Relaxed crystal structures

BaV2O6 (C222), relaxed in r2SCAN+rVV10:
{"group": "C222", "cell": {"a": 8.455, "b": 12.554, "c": 7.87}, "sites": [["Ba", "2a", 0, 0, 0], ["Ba", "4h", 0, 0.1637, 0.5], ["V", "4k", 0.25, 0.25, 0.9336], ["V", "8l", 0.1771, 0.4275, 0.261], ["O", "4j", 0, 0.5, 0.245], ["O", "8l", 0.0922, 0.2278, 0.8168], ["O", "8l", 0.1667, 0.0035, 0.699], ["O", "8l", 0.1698, 0.3408, 0.4152], ["O", "8l", 0.2274, 0.3679, 0.0613]]}

MgNb2O6 (Pbcn), relaxed in r2SCAN+rVV10:
{"group": "Pbcn", "cell": {"a": 14.183, "b": 5.691, "c": 5.015}, "sites": [["Mg", "4c", 0, 0.1655, 0.25], ["Nb", "8d", 0.1595, 0.3153, 0.7493], ["O", "8d", 0.0794, 0.1139, 0.5894], ["O", "8d", 0.0953, 0.3949, 0.0727], ["O", "8d", 0.2443, 0.3765, 0.4215]]}

CaNb2O6 (Pbcn), relaxed in r2SCAN+rVV10:
{"group": "Pbcn", "cell": {"a": 14.966, "b": 5.725, "c": 5.207}, "sites": [["Ca", "4c", 0, 0.2263, 0.25], ["Nb", "8d", 0.1648, 0.3123, 0.6966], ["O", "8d", 0.0887, 0.0931, 0.5914], ["O", "8d", 0.0982, 0.4328, 0.9844], ["O", "8d", 0.2426, 0.3616, 0.3724]]}
